Relaxed structures from a DFT study of an adlayer of AlF on Ir(111)

They can include metastable forms and reference structures, such as a clean host or a free molecule. Learned potentials proposed many of the starting structures, and made any amorphous part.

A slab (Al14F14Ir96), relaxed in rev-vdW-DF2 with the first 64 atoms held:
124
Lattice="10.9144 0 0 -5.4572 9.4522 0 0 0 27.5" pbc="T T F"
Ir 1.364 0.788 6
Ir 4.093 0.788 6
Ir 6.822 0.788 6
Ir 9.55 0.788 6
Ir 0 3.151 6
Ir 2.729 3.151 6
Ir 5.457 3.151 6
Ir 8.186 3.151 6
Ir -1.364 5.514 6
Ir 1.364 5.514 6
Ir 4.093 5.514 6
Ir 6.822 5.514 6
Ir -2.729 7.877 6
Ir 0 7.877 6
Ir 2.729 7.877 6
Ir 5.457 7.877 6
Ir 0 0 8.228
Ir 2.729 0 8.228
Ir 5.457 0 8.228
Ir 8.186 0 8.228
Ir -1.364 2.363 8.228
Ir 1.364 2.363 8.228
Ir 4.093 2.363 8.228
Ir 6.822 2.363 8.228
Ir -2.729 4.726 8.228
Ir 0 4.726 8.228
Ir 2.729 4.726 8.228
Ir 5.457 4.726 8.228
Ir -4.093 7.089 8.228
Ir -1.364 7.089 8.228
Ir 1.364 7.089 8.228
Ir 4.093 7.089 8.228
Ir 0 1.575 10.456
Ir 2.729 1.575 10.456
Ir 5.457 1.575 10.456
Ir 8.186 1.575 10.456
Ir -1.364 3.938 10.456
Ir 1.364 3.938 10.456
Ir 4.093 3.938 10.456
Ir 6.822 3.938 10.456
Ir -2.729 6.301 10.456
Ir 0 6.301 10.456
Ir 2.729 6.301 10.456
Ir 5.457 6.301 10.456
Ir -4.093 8.665 10.456
Ir -1.364 8.665 10.456
Ir 1.364 8.665 10.456
Ir 4.093 8.665 10.456
Ir 1.364 0.788 12.684
Ir 4.093 0.788 12.684
Ir 6.822 0.788 12.684
Ir 9.55 0.788 12.684
Ir 0 3.151 12.684
Ir 2.729 3.151 12.684
Ir 5.457 3.151 12.684
Ir 8.186 3.151 12.684
Ir -1.364 5.514 12.684
Ir 1.364 5.514 12.684
Ir 4.093 5.514 12.684
Ir 6.822 5.514 12.684
Ir -2.729 7.877 12.684
Ir 0 7.877 12.684
Ir 2.729 7.877 12.684
Ir 5.457 7.877 12.684
Ir -1.345 2.361 14.886
Ir 1.371 2.356 14.917
Ir 4.088 2.358 14.891
Ir 6.83 2.359 14.894
Ir -2.727 4.729 14.904
Ir 0.014 4.73 14.895
Ir 2.725 4.726 14.901
Ir 5.45 4.732 14.884
Ir -4.089 7.096 14.908
Ir -1.363 7.087 14.915
Ir 1.367 7.078 14.893
Ir 4.102 7.09 14.912
Ir -5.453 9.448 14.922
Ir -2.72 9.445 14.923
Ir -0.004 9.446 14.91
Ir 2.74 9.43 14.888
Ir 8.198 1.57 17.083
Ir 6.8 3.922 17.101
Ir 5.469 6.269 17.14
Ir 1.38 8.653 17.138
Ir 0.015 1.598 17.175
Ir 2.729 1.595 17.172
Ir 5.479 1.598 17.193
Ir -1.356 3.926 17.171
Ir 1.39 3.908 17.165
Ir 4.12 3.936 17.152
Ir -2.733 6.272 17.221
Ir 0.015 6.278 17.22
Ir 2.749 6.279 17.222
Ir -4.085 8.664 17.241
Ir -1.348 8.669 17.243
Ir 4.095 8.668 17.285
Al 0.06 0.125 19.149
Al 2.698 0.111 19.148
Al 5.547 0.065 19.131
Al 0.06 4.577 19.136
Al 2.81 4.638 19.149
Al 8.04 4.622 19.143
Al 4.156 6.974 19.138
Al 6.784 6.974 19.135
Al -1.365 7.056 19.128
Al 1.386 7.072 19.117
Al 8.105 0.084 19.164
Al 6.858 2.388 19.228
Al 9.504 2.413 19.157
Al 4.132 2.466 19.163
F 1.379 0.566 20.341
F 4.065 0.74 20.312
F 5.474 2.908 20.341
F -0.209 3.217 20.33
F 2.93 3.237 20.309
F -1.294 5.548 20.262
F 1.344 5.468 20.286
F 3.929 5.596 20.291
F 7.005 5.603 20.327
F 0.021 7.793 20.31
F 2.7 7.837 20.299
F 5.467 7.758 20.306
F -2.666 7.853 20.268
F 9.641 0.736 20.355

A slab (Al14F14Ir96), relaxed in rev-vdW-DF2 with the first 64 atoms held:
124
Lattice="10.9144 0 0 -5.4572 9.4522 0 0 0 27.5" pbc="T T F"
Ir 1.364 0.788 6
Ir 4.093 0.788 6
Ir 6.822 0.788 6
Ir 9.55 0.788 6
Ir 0 3.151 6
Ir 2.729 3.151 6
Ir 5.457 3.151 6
Ir 8.186 3.151 6
Ir -1.364 5.514 6
Ir 1.364 5.514 6
Ir 4.093 5.514 6
Ir 6.822 5.514 6
Ir -2.729 7.877 6
Ir 0 7.877 6
Ir 2.729 7.877 6
Ir 5.457 7.877 6
Ir 0 0 8.228
Ir 2.729 0 8.228
Ir 5.457 0 8.228
Ir 8.186 0 8.228
Ir -1.364 2.363 8.228
Ir 1.364 2.363 8.228
Ir 4.093 2.363 8.228
Ir 6.822 2.363 8.228
Ir -2.729 4.726 8.228
Ir 0 4.726 8.228
Ir 2.729 4.726 8.228
Ir 5.457 4.726 8.228
Ir -4.093 7.089 8.228
Ir -1.364 7.089 8.228
Ir 1.364 7.089 8.228
Ir 4.093 7.089 8.228
Ir 0 1.575 10.456
Ir 2.729 1.575 10.456
Ir 5.457 1.575 10.456
Ir 8.186 1.575 10.456
Ir -1.364 3.938 10.456
Ir 1.364 3.938 10.456
Ir 4.093 3.938 10.456
Ir 6.822 3.938 10.456
Ir -2.729 6.301 10.456
Ir 0 6.301 10.456
Ir 2.729 6.301 10.456
Ir 5.457 6.301 10.456
Ir -4.093 8.665 10.456
Ir -1.364 8.665 10.456
Ir 1.364 8.665 10.456
Ir 4.093 8.665 10.456
Ir 1.364 0.788 12.684
Ir 4.093 0.788 12.684
Ir 6.822 0.788 12.684
Ir 9.55 0.788 12.684
Ir 0 3.151 12.684
Ir 2.729 3.151 12.684
Ir 5.457 3.151 12.684
Ir 8.186 3.151 12.684
Ir -1.364 5.514 12.684
Ir 1.364 5.514 12.684
Ir 4.093 5.514 12.684
Ir 6.822 5.514 12.684
Ir -2.729 7.877 12.684
Ir 0 7.877 12.684
Ir 2.729 7.877 12.684
Ir 5.457 7.877 12.684
Ir -1.349 2.362 14.869
Ir 1.376 2.36 14.908
Ir 4.088 2.368 14.902
Ir 6.823 2.361 14.903
Ir 0.016 4.73 14.887
Ir 2.734 4.724 14.913
Ir 5.454 4.729 14.904
Ir 8.183 4.728 14.899
Ir -1.36 7.093 14.913
Ir 1.367 7.085 14.897
Ir 4.096 7.084 14.915
Ir 6.821 7.086 14.905
Ir -5.452 9.443 14.907
Ir -2.722 9.448 14.918
Ir -0.001 9.449 14.918
Ir 2.74 9.432 14.886
Ir 8.21 1.573 17.073
Ir -1.335 3.94 17.078
Ir -4.062 8.669 17.136
Ir 2.736 1.549 17.171
Ir 0.004 1.586 17.224
Ir 5.476 1.579 17.191
Ir 1.339 3.933 17.159
Ir 6.842 3.923 17.183
Ir -2.702 6.288 17.229
Ir -0.004 6.274 17.169
Ir 2.718 6.292 17.219
Ir 5.475 6.299 17.216
Ir -1.367 8.676 17.202
Ir 1.368 8.654 17.185
Ir 4.095 8.675 17.233
Ir 4.09 3.925 17.252
Al 0.123 0.02 19.127
Al -2.563 4.661 19.149
Al 2.596 4.696 19.122
Al 5.494 4.708 19.139
Al 1.291 6.976 19.14
Al 4.094 7.095 19.117
Al -3.994 7.176 19.123
Al 5.483 0.051 19.163
Al 8.134 0.077 19.162
Al 4.066 2.248 19.154
Al 1.351 2.331 19.166
Al 6.982 2.339 19.174
Al -1.317 2.501 19.158
Al -1.377 7.088 19.188
F 9.604 0.691 20.279
F 1.285 0.828 20.266
F 0.034 2.987 20.299
F 2.711 3.144 20.328
F 5.363 3.248 20.317
F 6.766 5.538 20.276
F -1.483 5.592 20.297
F 1.549 5.591 20.327
F 4.138 5.558 20.28
F -2.728 7.752 20.286
F 0.016 7.805 20.348
F 2.793 7.861 20.296
F 5.495 7.877 20.294
F 4.326 0.882 20.35

A slab (Al15F15Ir96), relaxed in rev-vdW-DF2 with the first 64 atoms held:
126
Lattice="10.9144 0 0 -5.4572 9.4522 0 0 0 27.5" pbc="T T F"
Ir 1.364 0.788 6
Ir 4.093 0.788 6
Ir 6.822 0.788 6
Ir 9.55 0.788 6
Ir 0 3.151 6
Ir 2.729 3.151 6
Ir 5.457 3.151 6
Ir 8.186 3.151 6
Ir -1.364 5.514 6
Ir 1.364 5.514 6
Ir 4.093 5.514 6
Ir 6.822 5.514 6
Ir -2.729 7.877 6
Ir 0 7.877 6
Ir 2.729 7.877 6
Ir 5.457 7.877 6
Ir 0 0 8.228
Ir 2.729 0 8.228
Ir 5.457 0 8.228
Ir 8.186 0 8.228
Ir -1.364 2.363 8.228
Ir 1.364 2.363 8.228
Ir 4.093 2.363 8.228
Ir 6.822 2.363 8.228
Ir -2.729 4.726 8.228
Ir 0 4.726 8.228
Ir 2.729 4.726 8.228
Ir 5.457 4.726 8.228
Ir -4.093 7.089 8.228
Ir -1.364 7.089 8.228
Ir 1.364 7.089 8.228
Ir 4.093 7.089 8.228
Ir 0 1.575 10.456
Ir 2.729 1.575 10.456
Ir 5.457 1.575 10.456
Ir 8.186 1.575 10.456
Ir -1.364 3.938 10.456
Ir 1.364 3.938 10.456
Ir 4.093 3.938 10.456
Ir 6.822 3.938 10.456
Ir -2.729 6.301 10.456
Ir 0 6.301 10.456
Ir 2.729 6.301 10.456
Ir 5.457 6.301 10.456
Ir -4.093 8.665 10.456
Ir -1.364 8.665 10.456
Ir 1.364 8.665 10.456
Ir 4.093 8.665 10.456
Ir 1.364 0.788 12.684
Ir 4.093 0.788 12.684
Ir 6.822 0.788 12.684
Ir 9.55 0.788 12.684
Ir 0 3.151 12.684
Ir 2.729 3.151 12.684
Ir 5.457 3.151 12.684
Ir 8.186 3.151 12.684
Ir -1.364 5.514 12.684
Ir 1.364 5.514 12.684
Ir 4.093 5.514 12.684
Ir 6.822 5.514 12.684
Ir -2.729 7.877 12.684
Ir 0 7.877 12.684
Ir 2.729 7.877 12.684
Ir 5.457 7.877 12.684
Ir 2.732 0.006 14.893
Ir 5.47 0.004 14.888
Ir 8.188 0 14.909
Ir 10.909 0.003 14.888
Ir -1.363 2.361 14.909
Ir 1.364 2.362 14.904
Ir 4.097 2.362 14.906
Ir 6.825 2.361 14.908
Ir 0.003 4.721 14.905
Ir 2.732 4.724 14.909
Ir 5.46 4.723 14.906
Ir 8.188 4.713 14.888
Ir -1.355 7.084 14.894
Ir 1.37 7.089 14.905
Ir 4.094 7.09 14.904
Ir 6.818 7.083 14.893
Ir -2.718 6.291 17.127
Ir -4.086 8.66 17.125
Ir -1.35 8.66 17.127
Ir 0.021 1.574 17.224
Ir 2.739 1.561 17.239
Ir 5.455 1.575 17.225
Ir 8.195 1.57 17.211
Ir -1.343 3.939 17.224
Ir 1.399 3.944 17.156
Ir 4.076 3.948 17.155
Ir 6.821 3.94 17.225
Ir 0.004 6.299 17.236
Ir 2.741 6.269 17.156
Ir 5.475 6.299 17.239
Ir 1.375 8.646 17.224
Ir 4.105 8.647 17.224
Al -1.335 2.366 19.106
Al 1.449 2.448 19.128
Al 4.033 2.449 19.128
Al 6.815 2.367 19.107
Al -2.716 4.746 19.105
Al 0.129 4.735 19.126
Al 5.353 4.735 19.128
Al 1.421 6.973 19.126
Al 4.061 6.973 19.128
Al -3.994 7.131 19.125
Al -1.436 7.131 19.124
Al -2.716 9.345 19.125
Al -5.421 9.431 19.105
Al -0.011 9.432 19.105
Al 2.741 9.425 19.106
F 1.313 0.777 20.309
F 4.166 0.775 20.308
F 6.854 0.793 20.322
F 9.54 0.794 20.322
F 2.741 2.937 20.346
F 0.012 3.145 20.338
F 5.468 3.145 20.339
F 8.197 3.121 20.322
F -1.387 5.457 20.308
F 6.869 5.457 20.308
F 1.198 5.61 20.344
F 4.284 5.61 20.346
F 0.038 7.925 20.308
F 2.74 7.87 20.338
F 5.441 7.927 20.309

A slab (Al15F15Ir96), relaxed in rev-vdW-DF2 with the first 64 atoms held:
126
Lattice="10.9144 0 0 -5.4572 9.4522 0 0 0 27.5" pbc="T T F"
Ir 1.364 0.788 6
Ir 4.093 0.788 6
Ir 6.822 0.788 6
Ir 9.55 0.788 6
Ir 0 3.151 6
Ir 2.729 3.151 6
Ir 5.457 3.151 6
Ir 8.186 3.151 6
Ir -1.364 5.514 6
Ir 1.364 5.514 6
Ir 4.093 5.514 6
Ir 6.822 5.514 6
Ir -2.729 7.877 6
Ir 0 7.877 6
Ir 2.729 7.877 6
Ir 5.457 7.877 6
Ir 0 0 8.228
Ir 2.729 0 8.228
Ir 5.457 0 8.228
Ir 8.186 0 8.228
Ir -1.364 2.363 8.228
Ir 1.364 2.363 8.228
Ir 4.093 2.363 8.228
Ir 6.822 2.363 8.228
Ir -2.729 4.726 8.228
Ir 0 4.726 8.228
Ir 2.729 4.726 8.228
Ir 5.457 4.726 8.228
Ir -4.093 7.089 8.228
Ir -1.364 7.089 8.228
Ir 1.364 7.089 8.228
Ir 4.093 7.089 8.228
Ir 0 1.575 10.456
Ir 2.729 1.575 10.456
Ir 5.457 1.575 10.456
Ir 8.186 1.575 10.456
Ir -1.364 3.938 10.456
Ir 1.364 3.938 10.456
Ir 4.093 3.938 10.456
Ir 6.822 3.938 10.456
Ir -2.729 6.301 10.456
Ir 0 6.301 10.456
Ir 2.729 6.301 10.456
Ir 5.457 6.301 10.456
Ir -4.093 8.665 10.456
Ir -1.364 8.665 10.456
Ir 1.364 8.665 10.456
Ir 4.093 8.665 10.456
Ir 1.364 0.788 12.684
Ir 4.093 0.788 12.684
Ir 6.822 0.788 12.684
Ir 9.55 0.788 12.684
Ir 0 3.151 12.684
Ir 2.729 3.151 12.684
Ir 5.457 3.151 12.684
Ir 8.186 3.151 12.684
Ir -1.364 5.514 12.684
Ir 1.364 5.514 12.684
Ir 4.093 5.514 12.684
Ir 6.822 5.514 12.684
Ir -2.729 7.877 12.684
Ir 0 7.877 12.684
Ir 2.729 7.877 12.684
Ir 5.457 7.877 12.684
Ir -0.006 0.01 14.88
Ir 2.733 0.007 14.894
Ir 5.469 0.005 14.88
Ir 8.189 0.003 14.897
Ir -1.361 2.362 14.912
Ir 1.37 2.363 14.914
Ir 4.095 2.365 14.905
Ir 6.825 2.36 14.906
Ir 0.004 4.723 14.92
Ir 2.726 4.722 14.906
Ir 5.46 4.722 14.909
Ir 8.189 4.71 14.892
Ir -1.354 7.082 14.902
Ir 1.364 7.08 14.905
Ir 4.096 7.082 14.906
Ir 6.824 7.081 14.894
Ir -2.725 6.29 17.142
Ir 2.759 6.311 17.149
Ir 4.105 8.631 17.129
Ir -4.091 8.65 17.139
Ir -1.349 8.661 17.121
Ir 0.014 1.552 17.229
Ir 2.743 1.553 17.225
Ir 5.467 1.568 17.198
Ir 8.198 1.556 17.224
Ir -1.354 3.93 17.226
Ir 1.381 3.938 17.246
Ir 4.107 3.95 17.215
Ir 6.823 3.943 17.235
Ir 5.458 6.329 17.178
Ir 1.383 8.65 17.202
Ir -0.003 6.311 17.271
Al 1.39 2.33 19.128
Al 6.826 2.349 19.112
Al 9.564 2.32 19.113
Al 4.108 2.366 19.112
Al -2.731 4.744 19.117
Al 0.013 4.74 19.139
Al 2.812 4.839 19.113
Al 5.412 4.873 19.127
Al -4.075 7.14 19.15
Al 1.476 7.092 19.127
Al -1.475 7.162 19.141
Al -2.732 9.347 19.118
Al 2.805 9.315 19.099
Al 5.416 9.291 19.095
Al 0.009 9.428 19.095
F 1.393 0.832 20.311
F 4.162 0.823 20.312
F 6.804 0.807 20.286
F 9.554 0.756 20.328
F 0.009 3.118 20.336
F 2.74 3.08 20.312
F 5.482 3.076 20.3
F 8.2 3.097 20.327
F 4.1 5.296 20.348
F 0.011 7.91 20.31
F 2.574 7.967 20.326
F 5.654 7.967 20.34
F -1.346 5.397 20.361
F 6.818 5.42 20.363
F 1.381 5.508 20.356

A slab (Al16F16Ir96), relaxed in rev-vdW-DF2 with the first 64 atoms held:
128
Lattice="10.9144 0 0 -5.4572 9.4522 0 0 0 27.5" pbc="T T F"
Ir 1.364 0.788 6
Ir 4.093 0.788 6
Ir 6.822 0.788 6
Ir 9.55 0.788 6
Ir 0 3.151 6
Ir 2.729 3.151 6
Ir 5.457 3.151 6
Ir 8.186 3.151 6
Ir -1.364 5.514 6
Ir 1.364 5.514 6
Ir 4.093 5.514 6
Ir 6.822 5.514 6
Ir -2.729 7.877 6
Ir 0 7.877 6
Ir 2.729 7.877 6
Ir 5.457 7.877 6
Ir 0 0 8.228
Ir 2.729 0 8.228
Ir 5.457 0 8.228
Ir 8.186 0 8.228
Ir -1.364 2.363 8.228
Ir 1.364 2.363 8.228
Ir 4.093 2.363 8.228
Ir 6.822 2.363 8.228
Ir -2.729 4.726 8.228
Ir 0 4.726 8.228
Ir 2.729 4.726 8.228
Ir 5.457 4.726 8.228
Ir -4.093 7.089 8.228
Ir -1.364 7.089 8.228
Ir 1.364 7.089 8.228
Ir 4.093 7.089 8.228
Ir 0 1.575 10.456
Ir 2.729 1.575 10.456
Ir 5.457 1.575 10.456
Ir 8.186 1.575 10.456
Ir -1.364 3.938 10.456
Ir 1.364 3.938 10.456
Ir 4.093 3.938 10.456
Ir 6.822 3.938 10.456
Ir -2.729 6.301 10.456
Ir 0 6.301 10.456
Ir 2.729 6.301 10.456
Ir 5.457 6.301 10.456
Ir -4.093 8.665 10.456
Ir -1.364 8.665 10.456
Ir 1.364 8.665 10.456
Ir 4.093 8.665 10.456
Ir 1.364 0.788 12.684
Ir 4.093 0.788 12.684
Ir 6.822 0.788 12.684
Ir 9.55 0.788 12.684
Ir 0 3.151 12.684
Ir 2.729 3.151 12.684
Ir 5.457 3.151 12.684
Ir 8.186 3.151 12.684
Ir -1.364 5.514 12.684
Ir 1.364 5.514 12.684
Ir 4.093 5.514 12.684
Ir 6.822 5.514 12.684
Ir -2.729 7.877 12.684
Ir 0 7.877 12.684
Ir 2.729 7.877 12.684
Ir 5.457 7.877 12.684
Ir -1.357 2.359 14.896
Ir 1.372 2.359 14.896
Ir 4.1 2.359 14.896
Ir 6.829 2.359 14.896
Ir -2.721 4.722 14.896
Ir 0.007 4.722 14.896
Ir 2.736 4.722 14.896
Ir 5.465 4.722 14.896
Ir -4.086 7.085 14.896
Ir -1.357 7.085 14.896
Ir 1.372 7.085 14.896
Ir 4.1 7.085 14.896
Ir -5.45 9.448 14.896
Ir -2.721 9.448 14.896
Ir 0.007 9.448 14.896
Ir 2.736 9.448 14.896
Ir 0.019 1.564 17.205
Ir 2.748 1.564 17.206
Ir 5.477 1.564 17.205
Ir 8.205 1.564 17.206
Ir -1.345 3.927 17.205
Ir 1.384 3.927 17.205
Ir 4.112 3.927 17.205
Ir 6.841 3.927 17.205
Ir -2.709 6.29 17.205
Ir 0.02 6.29 17.206
Ir 2.748 6.29 17.205
Ir 5.477 6.29 17.206
Ir -4.073 8.653 17.206
Ir -1.345 8.653 17.205
Ir 1.384 8.653 17.206
Ir 4.113 8.653 17.206
Al -1.344 2.352 19.091
Al 1.385 2.351 19.09
Al 4.113 2.352 19.091
Al 6.841 2.351 19.091
Al -2.708 4.714 19.091
Al 0.02 4.714 19.09
Al 2.749 4.714 19.09
Al 5.477 4.714 19.091
Al -4.072 7.078 19.091
Al -1.344 7.078 19.09
Al 1.385 7.077 19.091
Al 4.113 7.077 19.091
Al -5.437 9.441 19.091
Al -2.708 9.44 19.091
Al 0.02 9.441 19.091
Al 2.749 9.44 19.09
F 1.382 0.779 20.346
F 4.11 0.779 20.346
F 6.837 0.779 20.346
F 9.568 0.779 20.346
F 0.018 3.142 20.346
F 2.747 3.141 20.346
F 5.473 3.141 20.346
F 8.203 3.141 20.346
F -1.347 5.505 20.346
F 1.382 5.504 20.346
F 4.11 5.504 20.346
F 6.839 5.504 20.346
F -2.711 7.869 20.346
F 0.017 7.869 20.346
F 2.746 7.867 20.346
F 5.474 7.868 20.346

A slab (Al16F16Ir96), relaxed in rev-vdW-DF2 with the first 64 atoms held:
128
Lattice="10.9144 0 0 -5.4572 9.4522 0 0 0 27.5" pbc="T T F"
Ir 1.364 0.788 6
Ir 4.093 0.788 6
Ir 6.822 0.788 6
Ir 9.55 0.788 6
Ir 0 3.151 6
Ir 2.729 3.151 6
Ir 5.457 3.151 6
Ir 8.186 3.151 6
Ir -1.364 5.514 6
Ir 1.364 5.514 6
Ir 4.093 5.514 6
Ir 6.822 5.514 6
Ir -2.729 7.877 6
Ir 0 7.877 6
Ir 2.729 7.877 6
Ir 5.457 7.877 6
Ir 0 0 8.228
Ir 2.729 0 8.228
Ir 5.457 0 8.228
Ir 8.186 0 8.228
Ir -1.364 2.363 8.228
Ir 1.364 2.363 8.228
Ir 4.093 2.363 8.228
Ir 6.822 2.363 8.228
Ir -2.729 4.726 8.228
Ir 0 4.726 8.228
Ir 2.729 4.726 8.228
Ir 5.457 4.726 8.228
Ir -4.093 7.089 8.228
Ir -1.364 7.089 8.228
Ir 1.364 7.089 8.228
Ir 4.093 7.089 8.228
Ir 0 1.575 10.456
Ir 2.729 1.575 10.456
Ir 5.457 1.575 10.456
Ir 8.186 1.575 10.456
Ir -1.364 3.938 10.456
Ir 1.364 3.938 10.456
Ir 4.093 3.938 10.456
Ir 6.822 3.938 10.456
Ir -2.729 6.301 10.456
Ir 0 6.301 10.456
Ir 2.729 6.301 10.456
Ir 5.457 6.301 10.456
Ir -4.093 8.665 10.456
Ir -1.364 8.665 10.456
Ir 1.364 8.665 10.456
Ir 4.093 8.665 10.456
Ir 1.364 0.788 12.684
Ir 4.093 0.788 12.684
Ir 6.822 0.788 12.684
Ir 9.55 0.788 12.684
Ir 0 3.151 12.684
Ir 2.729 3.151 12.684
Ir 5.457 3.151 12.684
Ir 8.186 3.151 12.684
Ir -1.364 5.514 12.684
Ir 1.364 5.514 12.684
Ir 4.093 5.514 12.684
Ir 6.822 5.514 12.684
Ir -2.729 7.877 12.684
Ir 0 7.877 12.684
Ir 2.729 7.877 12.684
Ir 5.457 7.877 12.684
Ir -1.361 2.36 14.896
Ir 1.368 2.36 14.896
Ir 4.096 2.36 14.896
Ir 6.825 2.36 14.896
Ir -2.725 4.723 14.896
Ir 0.004 4.723 14.896
Ir 2.732 4.723 14.896
Ir 5.461 4.723 14.896
Ir -4.089 7.086 14.896
Ir -1.361 7.086 14.896
Ir 1.368 7.086 14.896
Ir 4.096 7.086 14.896
Ir -5.454 9.449 14.896
Ir -2.725 9.449 14.896
Ir 0.004 9.449 14.896
Ir 2.732 9.449 14.896
Ir 0.013 1.566 17.204
Ir 2.742 1.566 17.204
Ir 5.471 1.566 17.205
Ir 8.199 1.566 17.205
Ir -1.351 3.929 17.204
Ir 1.377 3.929 17.204
Ir 4.106 3.929 17.204
Ir 6.835 3.929 17.204
Ir -2.715 6.292 17.205
Ir 0.013 6.292 17.204
Ir 2.742 6.292 17.204
Ir 5.471 6.292 17.204
Ir -4.08 8.655 17.205
Ir -1.351 8.655 17.204
Ir 1.378 8.655 17.204
Ir 4.106 8.655 17.205
Al -1.35 2.353 19.089
Al 1.379 2.353 19.089
Al 4.107 2.353 19.089
Al 6.836 2.353 19.09
Al -2.714 4.716 19.09
Al 0.014 4.716 19.089
Al 2.743 4.716 19.089
Al 5.471 4.716 19.09
Al -4.079 7.079 19.09
Al -1.35 7.079 19.09
Al 1.378 7.079 19.089
Al 4.107 7.079 19.09
Al -5.443 9.442 19.09
Al -2.715 9.442 19.09
Al 0.014 9.442 19.09
Al 2.743 9.442 19.09
F 1.377 0.778 20.345
F 4.105 0.778 20.345
F 6.834 0.778 20.345
F 9.563 0.778 20.345
F 0.012 3.141 20.345
F 2.741 3.141 20.345
F 5.47 3.142 20.345
F 8.198 3.142 20.345
F -1.352 5.505 20.345
F 1.377 5.504 20.345
F 4.106 5.505 20.345
F 6.834 5.505 20.345
F -2.716 7.868 20.345
F 0.012 7.867 20.345
F 2.741 7.867 20.345
F 5.47 7.868 20.345

A slab (Al16F16Ir96), relaxed in rev-vdW-DF2 with the first 64 atoms held:
128
Lattice="10.9144 0 0 -5.4572 9.4522 0 0 0 27.5" pbc="T T F"
Ir 1.364 0.788 6
Ir 4.093 0.788 6
Ir 6.822 0.788 6
Ir 9.55 0.788 6
Ir 0 3.151 6
Ir 2.729 3.151 6
Ir 5.457 3.151 6
Ir 8.186 3.151 6
Ir -1.364 5.514 6
Ir 1.364 5.514 6
Ir 4.093 5.514 6
Ir 6.822 5.514 6
Ir -2.729 7.877 6
Ir 0 7.877 6
Ir 2.729 7.877 6
Ir 5.457 7.877 6
Ir 0 0 8.228
Ir 2.729 0 8.228
Ir 5.457 0 8.228
Ir 8.186 0 8.228
Ir -1.364 2.363 8.228
Ir 1.364 2.363 8.228
Ir 4.093 2.363 8.228
Ir 6.822 2.363 8.228
Ir -2.729 4.726 8.228
Ir 0 4.726 8.228
Ir 2.729 4.726 8.228
Ir 5.457 4.726 8.228
Ir -4.093 7.089 8.228
Ir -1.364 7.089 8.228
Ir 1.364 7.089 8.228
Ir 4.093 7.089 8.228
Ir 0 1.575 10.456
Ir 2.729 1.575 10.456
Ir 5.457 1.575 10.456
Ir 8.186 1.575 10.456
Ir -1.364 3.938 10.456
Ir 1.364 3.938 10.456
Ir 4.093 3.938 10.456
Ir 6.822 3.938 10.456
Ir -2.729 6.301 10.456
Ir 0 6.301 10.456
Ir 2.729 6.301 10.456
Ir 5.457 6.301 10.456
Ir -4.093 8.665 10.456
Ir -1.364 8.665 10.456
Ir 1.364 8.665 10.456
Ir 4.093 8.665 10.456
Ir 1.364 0.788 12.684
Ir 4.093 0.788 12.684
Ir 6.822 0.788 12.684
Ir 9.55 0.788 12.684
Ir 0 3.151 12.684
Ir 2.729 3.151 12.684
Ir 5.457 3.151 12.684
Ir 8.186 3.151 12.684
Ir -1.364 5.514 12.684
Ir 1.364 5.514 12.684
Ir 4.093 5.514 12.684
Ir 6.822 5.514 12.684
Ir -2.729 7.877 12.684
Ir 0 7.877 12.684
Ir 2.729 7.877 12.684
Ir 5.457 7.877 12.684
Ir -1.362 2.361 14.894
Ir 1.367 2.362 14.894
Ir 4.096 2.361 14.893
Ir 6.824 2.362 14.893
Ir -2.726 4.725 14.893
Ir 0.003 4.724 14.893
Ir 2.731 4.725 14.893
Ir 5.46 4.725 14.893
Ir -4.09 7.088 14.894
Ir -1.362 7.088 14.893
Ir 1.367 7.088 14.893
Ir 4.095 7.088 14.894
Ir -5.455 9.451 14.893
Ir -2.726 9.45 14.893
Ir 0.003 9.451 14.894
Ir 2.731 9.451 14.893
Ir 0.016 1.566 17.215
Ir 2.745 1.566 17.214
Ir 5.474 1.566 17.215
Ir 8.202 1.566 17.213
Ir -1.348 3.929 17.216
Ir 1.381 3.929 17.213
Ir 4.109 3.929 17.214
Ir 6.838 3.929 17.214
Ir -2.712 6.292 17.215
Ir 0.016 6.292 17.214
Ir 2.745 6.292 17.214
Ir 5.473 6.292 17.215
Ir -4.077 8.655 17.214
Ir -1.348 8.655 17.214
Ir 1.381 8.655 17.215
Ir 4.109 8.655 17.215
Al 1.378 0.78 19.105
Al 4.107 0.78 19.105
Al 6.835 0.779 19.105
Al 9.564 0.78 19.105
Al 0.014 3.142 19.105
Al 2.743 3.143 19.105
Al 5.471 3.143 19.105
Al 8.199 3.143 19.105
Al -1.35 5.505 19.105
Al 1.378 5.506 19.105
Al 4.107 5.506 19.105
Al 6.835 5.506 19.105
Al -2.715 7.869 19.104
Al 0.014 7.869 19.105
Al 2.742 7.868 19.105
Al 5.471 7.869 19.105
F -1.348 2.353 20.359
F 1.38 2.354 20.359
F 4.109 2.354 20.359
F 6.838 2.355 20.359
F -2.713 4.717 20.36
F 0.015 4.717 20.359
F 2.744 4.717 20.359
F 5.473 4.717 20.359
F -4.078 7.08 20.359
F -1.348 7.08 20.359
F 1.381 7.08 20.359
F 4.108 7.08 20.359
F -5.441 9.442 20.36
F -2.712 9.444 20.359
F 0.016 9.443 20.359
F 2.744 9.444 20.36
